Relaxed crystal structures

TlBi (P21/m), relaxed in r2SCAN:
{"group": "P2_1/m", "cell": {"a": 3.355, "b": 5.615, "c": 6.824, "beta": 91.71}, "sites": [["Tl", "2e", 0.1234, 0.25, 0.3668], ["Bi", "2e", 0.4845, 0.25, 0.8785]]}

InBi (P4/mmm), relaxed in r2SCAN:
{"group": "P4/mmm", "cell": {"a": 3.386, "c": 5.202}, "sites": [["In", "1a", 0, 0, 0], ["Bi", "1d", 0.5, 0.5, 0.5]]}

InBi (P4/mmm), relaxed in PBEsol:
{"group": "P4/mmm", "cell": {"a": 3.382, "c": 5.004}, "sites": [["In", "1a", 0, 0, 0], ["Bi", "1d", 0.5, 0.5, 0.5]]}

TlBi (P21/m), relaxed in r2SCAN:
{"group": "P2_1/m", "cell": {"a": 6.821, "b": 5.696, "c": 6.712, "beta": 91.43}, "sites": [["Tl", "2e", 0.2005, 0.25, 0.1217], ["Tl", "2e", 0.7018, 0.25, 0.1434], ["Bi", "2e", 0.5228, 0.25, 0.6209], ["Bi", "2e", 0.9799, 0.25, 0.6214]]}

GaP (Fm-3m), relaxed in r2SCAN:
{"group": "Fm-3m", "cell": {"a": 5.118}, "sites": [["Ga", "4a", 0, 0, 0], ["P", "4b", 0.5, 0.5, 0.5]]}

AlP (Fm-3m), relaxed in r2SCAN:
{"group": "Fm-3m", "cell": {"a": 5.047}, "sites": [["Al", "4a", 0, 0, 0], ["P", "4b", 0.5, 0.5, 0.5]]}

GaAs (Fm-3m), relaxed in r2SCAN:
{"group": "Fm-3m", "cell": {"a": 5.329}, "sites": [["Ga", "4a", 0, 0, 0], ["As", "4b", 0.5, 0.5, 0.5]]}

TlBi (R-3m), relaxed in r2SCAN:
{"group": "R-3m", "cell": {"a": 3.468, "c": 18.294}, "sites": [["Tl", "3a", 0, 0, 0], ["Bi", "3b", 0, 0, 0.5]]}

GaP (P63/mmc), relaxed in r2SCAN:
{"group": "P6_3/mmc", "cell": {"a": 3.594, "c": 6.045}, "sites": [["Ga", "2a", 0, 0, 0], ["P", "2c", "1/3", "2/3", 0.25]]}
